Relaxed structures: amorphous SiO2/HfO2 with an oxide layer of 75% Th and 25% Ta

Each slab has the added oxide between SiO2 below and HfO2 above. Learned potentials melted, quenched and relaxed it. DFT then relaxed only its middle, for up to 12 steps.

A slab (Hf24O113Si24Ta2Th6), relaxed in r2SCAN:
169
Lattice="10.5 0 0 0 10.5 0 0 0 30" pbc="T T F"
O 6.931 1.698 5.326
O 7.755 9.486 5.55
O 6.355 4.455 5.555
O 8.863 3.273 5.675
O 6.727 7.056 5.825
O 9.401 7.14 5.913
Si 7.271 3.165 5.97
Si 6.895 0.259 6.127
O 5.298 10.439 6.13
O 0.881 2.665 6.163
O 4.234 6.1 6.24
Si 8.002 7.991 6.212
Si 5.842 5.8 6.371
O 1.516 6.285 6.379
O 3.029 1.208 6.748
Si 10.006 3.238 6.812
O 3.01 3.944 6.77
Si 10.464 6.344 6.919
Si 2.876 5.554 6.964
Si 2.219 2.569 7.082
Si 4.367 0.51 7.333
O 10.113 4.796 7.258
O 7.133 3.147 7.583
O 7.339 0.576 7.686
O 8.03 8.326 7.796
O 6.109 5.636 7.958
O 9.803 2.257 8.13
O 5.075 1.674 8.236
O 10.271 7.116 8.343
O 4.183 9.731 8.295
Si 6.678 1.872 8.453
O 2.779 5.827 8.563
O 1.797 2.549 8.662
Si 8.895 7.682 9.001
Si 0.395 2.818 9.392
Si 6.203 6.389 9.387
O 5.32 7.732 9.426
O 7.803 6.623 9.647
O 0.67 4.423 9.731
Si 4.324 8.986 9.717
O 7.205 2.142 9.932
Si 2.152 5.113 9.892
O 2.79 8.535 10.135
O 9.298 8.641 10.191
O 3.313 4.052 10.372
O 5.584 5.448 10.553
O 0.329 2.159 10.871
O 4.915 9.88 10.912
O 1.98 6.24 11.038
Si 4.611 4.396 11.288
Si 7.158 2.806 11.404
Si 2.116 7.809 11.416
O 8.05 4.184 11.528
O 5.568 3.127 11.674
Si 9.495 8.321 11.76
O 0.606 8.239 11.931
O 2.218 0.837 12.224
O 8.789 6.92 12.342
O 7.753 1.65 12.362
Si 1.059 1.926 12.357
O 8.744 9.615 12.39
O 3.913 4.968 12.647
Si 8.262 5.331 12.69
O 2.986 8.186 12.728
Th 4.085 10.405 12.932
Si 8.748 0.608 13.094
O 1.803 3.245 13.082
O 10.257 1.306 13.202
O 6.795 5.513 13.364
Si 2.724 4.504 13.702
O 9.353 4.747 13.735
O 5.393 1.277 14.106
O 1.551 5.57 14.106
O 10.233 9.052 14.543
O 8.311 0.279 14.6
O 5.214 7.296 14.796
Th 1.708 8.052 14.817
O 3.131 9.931 14.895
O 3.729 4.5 15.001
Ta 5.646 5.485 14.964
Th 8.141 8.088 15.201
Ta 10.439 4.993 15.348
Si 5.53 2.009 15.529
O 6.161 3.544 15.482
O 1.19 1.554 15.622
Hf 10.152 0.348 15.728
O 10.16 6.754 15.663
O 7.323 6.003 15.882
O 4.024 2.103 16.182
O 2.933 7.281 16.365
O 6.513 9.002 16.499
Hf 2.647 0.624 16.617
O 9.271 4.241 16.622
O 6.447 1.34 16.657
O 1.246 4.566 16.71
Hf 4.768 7.894 16.825
O 1.09 9.706 16.784
O 8.996 9.11 16.93
O 5.131 5.627 16.958
O 9.062 1.24 17.067
Hf 7.58 0.043 17.626
Th 3.437 4.023 17.631
O 3.807 9.603 17.554
Th 7.185 4.135 17.694
O 2.429 1.848 18.308
Hf 10.455 4.51 18.526
O 9.526 6.341 18.501
O 5.355 3.112 18.639
Th 0.055 8.697 18.713
O 5.105 7.795 18.825
O 8.958 3.239 19.026
O 1.984 7.394 19.075
O 1.845 4.349 19.175
O 6.843 0.725 19.347
O 9.185 10.375 19.365
Hf 3.445 9.039 19.475
O 7.074 5.437 19.6
O 1.654 10.03 19.704
O 3.984 5.339 19.878
O 4.072 0.24 20.248
Hf 2.11 1.429 20.278
Hf 8.832 1.597 20.299
Hf 5.416 1.817 20.274
Hf 2.132 5.983 20.439
Hf 5.524 6.563 20.355
O 0.049 5.188 20.531
Hf 8.856 6.381 20.479
O 0.247 2.149 20.768
O 10.281 7.844 20.801
O 3.608 2.659 20.899
O 7.234 7.645 20.914
O 7.162 2.615 20.965
O 3.705 7.681 20.974
O 1.918 1.305 22.528
O 5.421 1.305 22.527
O 8.916 1.299 22.525
O 8.922 6.549 22.523
O 1.913 6.554 22.526
O 5.419 6.556 22.523
O 1.919 3.83 22.716
O 5.418 3.831 22.714
O 8.918 3.825 22.72
O 1.919 9.08 22.717
O 5.418 9.082 22.715
O 8.92 9.076 22.716
Hf 0.169 2.711 23.008
Hf 3.668 2.714 23.009
Hf 7.167 2.712 23.01
Hf 0.168 7.96 23.01
Hf 3.667 7.966 23.006
Hf 7.167 7.963 23.004
Hf 1.919 0.047 24.109
Hf 5.419 0.048 24.108
Hf 8.918 0.045 24.108
Hf 1.918 5.298 24.108
Hf 5.418 5.299 24.105
Hf 8.918 5.297 24.108
O 0.166 1.337 24.48
O 3.669 1.339 24.479
O 7.169 1.339 24.484
O 0.17 4.146 24.534
O 3.669 4.149 24.534
O 7.165 4.149 24.534
O 0.166 6.587 24.484
O 3.667 6.59 24.476
O 7.168 6.59 24.476
O 0.169 9.396 24.536
O 3.67 9.397 24.536
O 7.167 9.397 24.531

A slab (Hf24O113Si24Ta2Th6), relaxed in r2SCAN:
169
Lattice="10.5 0 0 0 10.5 0 0 0 30" pbc="T T F"
O 0.493 5.216 5.199
O 2.573 7.153 5.387
O 10.473 7.84 5.642
O 10.097 2.412 5.802
Si 1.056 6.641 5.824
O 5.292 7.533 5.906
O 3.752 9.564 5.939
O 7.954 8.522 6.052
Si 0.107 3.94 6.191
Si 3.743 7.962 6.239
O 7.368 5.939 6.266
O 5.491 1.182 6.405
Si 6.806 7.455 6.522
O 10.063 10.273 6.529
Si 9.496 8.738 6.594
O 2.925 1.389 6.678
Si 4.159 0.345 6.831
O 8.011 1.134 6.939
Si 9.605 1.288 6.91
O 1.523 3.655 6.895
O 6.892 3.44 7.059
O 9.396 4.462 7.128
Si 6.64 1.864 7.336
Si 7.82 4.749 7.292
O 1.114 6.364 7.416
Si 2.595 2.684 7.568
O 3.295 7.754 7.803
O 3.906 3.559 7.887
O 6.683 7.696 8.134
O 9.544 8.254 8.155
O 10.08 1.79 8.405
O 5.128 5.672 8.355
O 4.412 10.347 8.367
Si 2.109 6.927 8.548
O 7.615 5.301 8.81
O 6.284 1.548 8.902
O 2.072 2.208 9.004
Si 4.027 4.717 9.008
Si 6.416 6.373 9.018
O 2.706 5.619 9.309
Si 10.491 8.808 9.399
O 0.696 10.274 9.378
Si 0.714 1.417 9.5
Si 5.238 0.508 9.611
O 1.24 7.787 9.592
O 4.524 4.112 10.397
O 6.076 6.676 10.548
O 4.512 1.491 10.644
O 5.656 9.755 10.556
O 9.534 8.738 10.725
O 0.446 1.972 10.982
Si 4.686 2.889 11.452
Si 6.222 6.649 12.151
Si 5.489 9.634 12.186
O 3.302 2.808 12.299
O 6 3.151 12.334
O 7.604 5.952 12.557
O 6.073 8.181 12.636
Ta 9.948 8.897 12.557
O 1.149 9.435 12.594
Th 1.283 3.089 12.721
O 6.467 0.252 12.797
O 3.997 9.825 12.786
O 5.078 5.738 12.913
O 10.139 4.609 13.046
O 9.938 7.247 13.367
O 8.842 9.987 13.565
Th 7.561 4.051 13.677
O 0.844 1.14 13.816
O 8.111 1.972 13.835
Si 7.559 0.462 13.966
Hf 2.526 10.204 14.041
Si 10.288 5.846 14.105
Si 4.611 5.35 14.426
O 3.621 4.096 14.534
O 1.336 6.019 14.58
O 2.235 8.54 14.947
O 3.923 6.667 15.021
O 9.216 5.43 15.225
O 3.672 0.936 15.262
O 5.961 4.947 15.298
O 6.918 0.033 15.379
Si 0.512 1.516 15.406
O 1.388 2.894 15.437
Si 2.387 7.01 15.386
O 9.556 1.704 16.005
O 1.216 0.214 16.062
Hf 3.362 2.793 16.089
O 5.332 2.49 16.757
O 9.001 7.962 16.791
O 2.165 6.831 16.946
Th 5.428 0.082 17.034
O 7.718 3.763 17.087
O 3.93 4.639 17.332
Ta 5.858 4.351 17.374
Th 9.089 5.864 17.534
Hf 8.932 2.271 17.831
O 2.786 1.876 17.859
O 6.699 5.999 18.034
O 3.452 9.485 18.024
Hf 1.703 10.417 17.995
O 7.512 0.717 18.109
O 10.277 3.68 18.176
Hf 8.756 9.292 18.166
O 6.645 8.905 18.265
O 10.309 0.889 18.53
Hf 2.718 6.11 18.676
O 0.322 8.995 18.65
O 0.504 6.077 18.79
O 5.698 3.771 19.203
O 5.035 0.694 19.326
O 4.507 7.142 19.311
O 8.654 7.562 19.418
O 2.382 4.313 19.639
Hf 6.495 7.356 19.643
Th 3.609 2.438 19.899
O 8.764 4.865 19.904
O 2.223 0.466 19.965
O 8.342 2.248 20.014
O 2.169 7.555 19.985
Hf 0.227 4.231 20.093
Hf 6.934 0.636 20.191
Hf 0.092 7.584 20.305
O 8.66 10.067 20.26
Th 3.666 9.078 20.411
Hf 10.41 0.571 20.559
Hf 7.168 4.001 20.656
O 5.989 9.18 20.91
O 0.687 2.421 21.005
O 6.392 5.829 21.038
O 6.029 2.262 21.151
O 0.574 5.851 21.197
O 0.7 9.329 21.185
O 4.58 0.579 22.729
O 9.83 0.576 22.725
O 4.58 4.082 22.731
O 9.832 4.077 22.721
O 4.579 7.579 22.732
O 9.829 7.576 22.722
O 1.86 0.575 22.928
O 7.11 0.575 22.915
O 1.861 4.074 22.925
O 7.11 4.075 22.916
O 1.86 7.577 22.927
O 7.107 7.573 22.923
Hf 0.747 2.325 23.21
Hf 5.995 2.325 23.206
Hf 0.748 5.825 23.207
Hf 5.993 5.823 23.214
Hf 0.746 9.324 23.21
Hf 5.995 9.325 23.209
Hf 3.334 0.575 24.316
Hf 8.581 0.573 24.307
Hf 3.333 4.075 24.317
Hf 8.583 4.072 24.306
Hf 3.333 7.575 24.318
Hf 8.584 7.572 24.308
O 2.187 2.325 24.742
O 4.63 2.328 24.683
O 7.437 2.323 24.73
O 9.878 2.328 24.681
O 2.187 5.826 24.737
O 4.63 5.826 24.693
O 7.437 5.821 24.736
O 9.879 5.822 24.678
O 2.188 9.326 24.741
O 4.632 9.328 24.687
O 7.438 9.326 24.73
O 9.879 9.321 24.681

A slab (Hf24O113Si24Ta2Th6), relaxed in r2SCAN:
169
Lattice="10.5 0 0 0 10.5 0 0 0 30" pbc="T T F"
O 1.396 0.926 5.368
O 4.021 1.155 5.41
O 2.792 8.955 5.415
O 6.609 2.054 5.564
O 0.823 3.657 5.674
Si 2.76 0.124 5.828
O 9.337 1.757 5.816
O 4.731 3.863 5.938
O 4.261 6.503 5.865
Si 0.438 2.083 6.058
Si 5.057 2.26 6.096
Si 2.963 7.455 6.246
O 1.676 6.366 6.263
O 9.622 5.495 6.475
Si 7.914 2.068 6.569
Si 0.707 5.04 6.612
Si 5.08 5.308 6.663
O 6.716 5.609 6.676
Si 8.201 5.135 7.245
O 8.079 3.522 7.273
O 2.84 0.066 7.448
O 0.707 1.94 7.64
O 5.08 1.998 7.709
O 3.342 8.028 7.723
O 7.493 1.018 7.759
O 5.368 9.921 8.022
O 1.086 4.467 8.124
O 4.499 5.243 8.193
Si 3.788 9.513 8.216
Si 6.01 0.874 8.438
O 8.447 5.785 8.702
Si 0.792 3.009 8.843
O 9.918 2.759 9.696
O 2.038 2.702 9.803
Si 4.381 5.684 9.756
O 3.481 9.574 9.796
Si 9.154 6.538 9.949
O 6.194 1.045 10.025
O 0.26 6.391 9.975
O 8.774 8.147 9.972
O 5.476 6.904 10.072
O 2.866 6.093 10.174
O 9.07 0.337 10.646
O 4.798 4.425 10.693
Si 9.623 1.85 11.025
Si 1.468 6.04 11.029
Si 8.674 9.307 11.11
O 8.549 5.797 11.243
O 6.803 9.228 11.242
Si 1.769 2.954 11.381
Si 5.778 7.744 11.434
Si 3.515 9.604 11.418
Si 6.106 0.349 11.485
O 1.193 4.48 11.572
O 4.571 0.257 11.875
O 0.561 1.944 11.857
O 4.363 8.282 11.937
O 8.615 2.673 11.967
O 3.177 2.777 12.096
O 2.093 9.815 12.057
Si 4.455 3.795 12.155
O 1.41 7.006 12.288
O 9.431 8.952 12.435
O 6.571 6.872 12.52
O 7.036 0.918 12.627
O 5.717 2.939 12.617
Si 7.853 5.877 12.696
Si 7.283 2.611 13.019
O 3.978 5.038 13.109
O 7.571 4.39 13.255
Th 0.912 8.75 13.622
O 8.942 6.381 13.776
Th 9.912 3.964 14.249
O 7.879 2.295 14.526
Si 3.196 4.723 14.515
O 1.573 4.973 14.539
O 3.103 9.069 14.712
O 7.572 9.104 14.694
O 3.584 3.194 14.819
O 0.489 2.333 15.011
O 10.379 10.152 15.259
O 0.178 7.374 15.493
Hf 8.552 7.611 15.479
O 3.651 5.757 15.717
Th 7.454 0.311 15.937
O 7.184 6.36 16.046
O 5.024 0.676 16.124
O 9.851 4.716 16.343
Ta 3.682 9.611 16.324
Hf 0.443 1.046 16.442
O 2.473 0.641 16.636
Hf 3.932 2.398 16.574
Th 1.387 6.011 16.712
O 5.464 3.591 16.921
O 5.331 8.706 16.912
O 9.018 1.633 17.021
O 2.175 3.564 17.095
O 8.627 8.827 17.112
Th 5.506 5.736 17.215
O 2.577 8.248 17.274
Th 9.116 3.604 18.274
O 0.588 2.27 18.615
O 7.408 5.048 18.621
O 7.19 10.446 18.641
O 3.655 2.278 18.698
O 3.429 5.044 18.66
O 0.303 7.552 18.672
O 0.333 10.144 18.732
O 0.569 4.899 18.751
O 3.782 10.02 18.836
Hf 5.661 9.024 18.897
Ta 2.168 3.473 19.05
Hf 9.085 8.771 19.06
Hf 1.953 8.864 19.11
O 4.695 7.284 19.188
O 7.219 7.777 19.271
O 8.932 2.07 20.075
Hf 0.285 1.002 20.288
Hf 3.885 1.005 20.321
Hf 7.503 6.042 20.349
Hf 0.354 6.189 20.342
Hf 7.263 0.966 20.395
O 5.629 2.012 20.414
Hf 3.801 6.009 20.369
O 2.149 7.322 20.406
O 2.077 2.121 20.583
O 9.206 7.327 20.571
O 9.152 4.816 20.717
O 9.09 10.079 20.747
O 2.089 4.723 20.788
O 5.632 5.19 20.823
O 5.588 9.957 20.793
O 2.013 10.096 20.786
O 0.343 0.727 22.457
O 3.853 0.727 22.459
O 7.343 0.728 22.46
O 0.347 5.978 22.457
O 3.851 5.976 22.458
O 7.345 5.978 22.458
O 0.347 3.447 22.646
O 3.849 3.446 22.648
O 7.351 3.448 22.65
O 0.343 8.698 22.66
O 3.847 8.698 22.657
O 7.341 8.697 22.659
Hf 2.099 4.561 22.935
Hf 5.6 4.564 22.935
Hf 9.099 4.562 22.936
Hf 2.095 9.809 22.941
Hf 5.595 9.814 22.946
Hf 9.092 9.81 22.943
Hf 0.345 1.975 24.04
Hf 3.847 1.975 24.042
Hf 7.347 1.976 24.044
Hf 0.344 7.221 24.046
Hf 3.845 7.222 24.046
Hf 7.342 7.222 24.047
O 2.095 0.675 24.413
O 5.596 0.679 24.423
O 9.092 0.676 24.416
O 2.095 5.922 24.413
O 5.596 5.924 24.417
O 9.096 5.924 24.415
O 2.096 3.117 24.46
O 5.598 3.122 24.461
O 9.1 3.12 24.466
O 2.095 8.365 24.469
O 5.592 8.369 24.475
O 9.091 8.366 24.471

A slab (Hf24O113Si24Ta2Th6), relaxed in r2SCAN:
169
Lattice="10.5 0 0 0 10.5 0 0 0 30" pbc="T T F"
O 1.267 0.123 5.402
O 0.49 7.967 5.506
O 6.557 0.323 5.596
O 2.345 2.781 5.574
O 9.202 10.196 5.643
O 3.813 0.568 5.714
O 9.549 5.747 5.894
Si 2.338 1.19 6.031
O 5.148 8.707 6.003
Si 0.176 9.542 5.974
O 1.743 5.409 6.059
O 7.135 4.186 6.22
O 4.388 4.452 6.287
Si 0.481 6.482 6.292
O 7.004 6.656 6.315
Si 5.132 10.328 6.259
Si 2.765 4.144 6.429
Si 7.849 10.387 6.527
Si 8.097 5.47 6.595
Si 6.256 7.944 6.934
Si 5.749 4.013 7.11
O 7.51 8.94 7.198
O 1.971 1.234 7.615
O 0.181 9.492 7.588
O 5.652 2.505 7.664
O 7.8 0.941 7.789
O 5.297 0.058 7.885
O 0.517 6.892 7.866
O 2.685 3.723 7.999
O 8.501 5.274 8.171
O 5.387 7.601 8.265
Si 6.307 1.23 8.436
O 5.978 4.854 8.501
Si 2.272 2.344 8.744
Si 0.326 8.301 8.656
Si 7.366 5.158 9.345
O 0.948 2.46 9.641
O 1.627 8.483 9.614
O 3.52 1.932 9.682
O 9.553 8.362 9.667
Si 5.708 7.451 9.87
O 6.311 1.414 10.005
O 7.085 6.6 10.018
O 7.82 4.149 10.527
O 6.035 8.873 10.6
O 4.532 6.661 10.68
O 2.193 0.099 10.985
Si 3.162 1.344 11.125
Si 1.812 9.06 11.108
Si 0.719 2.667 11.216
O 2.063 5.94 11.287
Si 9.573 8.103 11.265
O 0.173 4.135 11.455
O 9.937 6.562 11.53
Si 6.02 1.486 11.591
O 10.261 1.553 11.831
Si 3.395 6.713 11.843
O 2.241 2.466 11.927
O 2.979 8.318 11.919
O 0.375 8.937 11.915
O 4.472 1.072 11.974
Si 0.638 5.578 11.976
O 8.264 8.567 12.044
O 6.13 3.013 12.074
Si 7.492 3.94 12.143
Si 6.746 9.192 12.054
O 6.914 0.311 12.221
O 7.471 5.31 12.942
O 8.415 2.896 13.002
O 5.886 8.583 13.24
Si 9.62 1.867 13.329
O 3.697 6.318 13.367
O 0.76 5.558 13.567
O 9.222 0.469 13.998
O 0.272 2.555 14.23
O 2.656 10.282 14.196
Th 2.864 2.022 14.429
O 4.967 2.198 14.707
Th 4.164 8.394 14.697
Th 0.358 9.571 14.685
O 1.82 7.788 14.751
Th 7.931 6.19 15.009
Ta 1.848 5.851 15.153
O 9.546 7.88 15.278
O 2.227 3.971 15.427
O 6.28 4.749 15.532
O 5.963 7.288 15.812
O 8.72 4.059 15.856
O 6.144 0.122 16.12
O 1.399 1.179 16.098
Th 6.63 2.521 16.063
O 3.419 6.408 16.137
O 0.449 5.8 16.386
Th 10.453 3.069 16.665
Hf 5.146 5.699 16.826
O 3.886 9.36 16.82
O 8.81 1.536 16.972
O 0.596 9.266 17.002
O 4.8 3.735 17.25
O 8.301 6.814 17.345
Hf 10.17 7.466 17.399
O 4.005 1.2 17.508
Hf 2.271 10.456 17.498
Ta 5.464 10.279 17.759
O 7.348 9.664 18.248
O 2.042 4.379 18.272
O 6.459 1.6 18.403
Hf 3.43 2.982 18.453
O 6.232 5.904 18.515
O 1.836 1.612 18.684
Hf 8.5 0.822 18.888
Hf 7.313 7.709 18.936
O 0.809 6.83 18.954
O 5.215 8.562 18.997
O 2.315 9.116 19.027
O 9.713 2.515 19.255
O 9.301 8.174 19.307
O 10.157 0.049 19.794
Hf 1.987 5.518 19.948
O 3.9 5.942 19.897
O 4.562 0.326 20.043
O 4.522 3.36 20.027
Hf 0.584 8.757 20.229
Hf 0.721 1.809 20.34
Hf 5.897 1.864 20.423
Hf 5.726 5.25 20.361
Hf 3.771 9.041 20.387
O 7.433 0.588 20.698
O 1.725 3.614 20.796
O 6.937 3.642 20.809
O 6.967 6.934 20.763
O 1.907 0.002 20.948
O 2.12 7.469 20.942
O 0.577 1.914 22.472
O 5.823 1.92 22.477
O 0.569 5.418 22.476
O 5.821 5.414 22.462
O 0.57 8.908 22.478
O 5.823 8.909 22.471
O 3.101 1.912 22.671
O 8.35 1.916 22.666
O 3.095 5.413 22.664
O 8.348 5.416 22.675
O 3.098 8.912 22.666
O 8.349 8.917 22.678
Hf 1.986 0.162 22.957
Hf 7.237 0.166 22.961
Hf 1.985 3.663 22.955
Hf 7.234 3.666 22.956
Hf 1.98 7.163 22.959
Hf 7.236 7.165 22.956
Hf 4.571 5.413 24.047
Hf 4.569 1.913 24.06
Hf 9.82 1.916 24.055
Hf 9.819 5.415 24.063
Hf 4.569 8.91 24.053
Hf 9.821 8.914 24.065
O 0.614 0.165 24.428
O 5.862 0.163 24.429
O 0.614 3.666 24.428
O 5.863 3.67 24.428
O 0.613 7.165 24.438
O 5.862 7.16 24.424
O 3.423 0.161 24.484
O 8.674 0.172 24.489
O 3.423 3.664 24.481
O 8.672 3.663 24.485
O 3.422 7.163 24.48
O 8.671 7.166 24.49

A slab (Hf24O113Si24Ta2Th6), relaxed in r2SCAN:
169
Lattice="10.5 0 0 0 10.5 0 0 0 30" pbc="T T F"
O 7.506 3.908 5.225
O 5.923 6.235 5.415
O 10.264 2.8 5.503
Si 8.931 3.667 6.011
Si 6.281 4.722 5.986
O 3.517 6.931 6.044
O 1.143 0.468 6.133
O 2.437 2.69 6.139
O 4.933 3.802 6.058
O 5.306 8.948 6.057
O 9.44 5.187 6.321
Si 5.055 7.336 6.281
O 4.754 1.205 6.351
Si 0.943 2.064 6.418
O 1.452 8.335 6.539
Si 3.985 2.627 6.688
O 1.377 5.684 6.864
Si 2.263 7.018 7.047
Si 4.836 10.209 7.015
Si 1.723 9.815 7.118
O 8.547 2.899 7.394
O 3.308 9.922 7.443
O 6.855 5.044 7.476
Si 10.419 5.594 7.543
O 5.298 7.05 7.868
O 0.447 2.175 7.988
O 3.798 2.827 8.292
O 10.167 6.987 8.319
O 5.816 10.239 8.321
Si 6.586 6.3 8.46
O 7.691 7.498 8.525
O 1.031 9.946 8.539
Si 9.658 3 8.573
O 2.628 7.058 8.628
O 10.247 4.505 8.725
Si 9.055 7.685 9.308
O 9.337 9.249 9.573
Si 4.51 2.719 9.784
Si 5.672 0.088 9.916
O 8.92 2.577 9.933
O 6.75 5.645 9.946
Si 0.388 9.545 9.917
O 6.127 3.036 9.992
O 4.439 1.136 10.103
Si 2.241 7.19 10.168
O 7.126 0.677 10.268
O 0.886 8.054 10.439
Si 7.439 2.218 10.614
O 3.605 3.614 10.777
O 2.014 5.751 10.842
O 8.812 7.072 10.812
O 3.411 7.985 10.867
O 0.723 0.154 10.988
O 5.357 9.49 11.055
Si 7.635 5.979 11.293
Si 2.888 4.697 11.755
Si 4.043 9.04 11.905
O 8.6 5.014 12.14
O 7.786 2.362 12.166
O 6.525 6.722 12.201
O 3.013 10.214 12.326
O 4.067 5.542 12.508
Si 1.379 10.497 12.506
O 1.789 4.121 12.794
O 0.87 1.37 13.149
Th 9.697 2.936 13.115
Si 5.17 6.603 13.087
O 0.799 9.086 13.06
Th 10.269 7.168 13.235
O 4.504 8.112 13.166
O 1.544 6.618 14.291
O 5.621 6.159 14.539
O 4.045 3.153 14.696
O 9.907 4.831 14.69
O 9.351 8.412 14.758
O 9.208 1.858 14.942
Th 2.206 4.359 15.116
O 2.611 10.126 15.518
O 6.457 2.148 15.633
Si 4.987 2.714 15.913
O 1.514 2.239 16
Th 2.299 7.942 16.066
O 3.338 6.013 16.156
O 7.888 6.349 16.428
Si 9.585 8.503 16.365
Ta 9.415 5.226 16.527
O 10.348 7.017 16.583
O 4.299 1.447 16.734
Th 8.198 1.425 16.685
Th 5.657 6.326 16.69
Ta 2.522 0.948 16.764
O 4.411 8.37 16.947
O 0.426 9.358 16.93
O 8.226 3.762 17.017
O 4.845 3.962 16.984
O 0.727 4.504 17.018
O 8.265 9.273 16.974
O 2.472 10.495 18.546
O 2.607 2.584 18.604
O 2.432 7.944 18.645
O 9.495 5.251 18.733
O 6.209 7.796 18.705
O 6.274 2.564 18.766
O 9.633 2.651 18.768
O 6.153 5.155 18.82
O 6.151 10.343 18.757
O 9.515 0.026 18.885
O 2.719 5.087 18.9
O 9.584 7.966 18.888
Hf 4.478 8.997 18.876
Hf 4.401 3.792 19.049
Hf 0.934 3.881 18.985
Hf 0.747 9.111 19.107
Hf 7.867 9.083 19.117
Hf 7.883 3.824 19.162
Hf 2.63 1.238 20.294
Hf 6.137 1.191 20.304
Hf 2.579 6.519 20.288
Hf 9.6 6.524 20.34
Hf 9.658 1.326 20.377
Hf 6.129 6.477 20.364
O 4.347 7.592 20.356
O 4.37 2.343 20.478
O 0.942 2.395 20.518
O 7.898 2.371 20.629
O 0.86 7.635 20.59
O 7.838 7.623 20.614
O 4.292 10.313 20.641
O 0.812 5.098 20.68
O 0.921 10.354 20.74
O 4.448 5.061 20.766
O 7.876 5.096 20.784
O 7.811 10.329 20.79
O 2.615 0.973 22.443
O 6.116 0.977 22.443
O 9.617 0.972 22.444
O 2.614 6.22 22.427
O 6.112 6.224 22.426
O 9.618 6.221 22.43
O 2.615 3.691 22.628
O 6.117 3.696 22.63
O 9.619 3.691 22.625
O 2.615 8.946 22.634
O 6.117 8.949 22.637
O 9.615 8.945 22.634
Hf 0.868 4.808 22.909
Hf 4.365 4.807 22.908
Hf 7.869 4.807 22.906
Hf 0.866 10.06 22.926
Hf 4.366 10.059 22.925
Hf 7.867 10.061 22.927
Hf 2.616 2.223 24.025
Hf 6.117 2.225 24.025
Hf 9.618 2.225 24.024
Hf 2.615 7.466 24.016
Hf 6.115 7.467 24.016
Hf 9.615 7.469 24.017
O 0.869 0.926 24.402
O 4.367 0.925 24.401
O 7.867 0.928 24.402
O 0.866 3.37 24.443
O 4.365 3.368 24.441
O 7.869 3.37 24.44
O 0.869 6.171 24.386
O 4.364 6.17 24.384
O 7.864 6.173 24.38
O 0.864 8.613 24.447
O 4.364 8.611 24.445
O 7.866 8.613 24.449
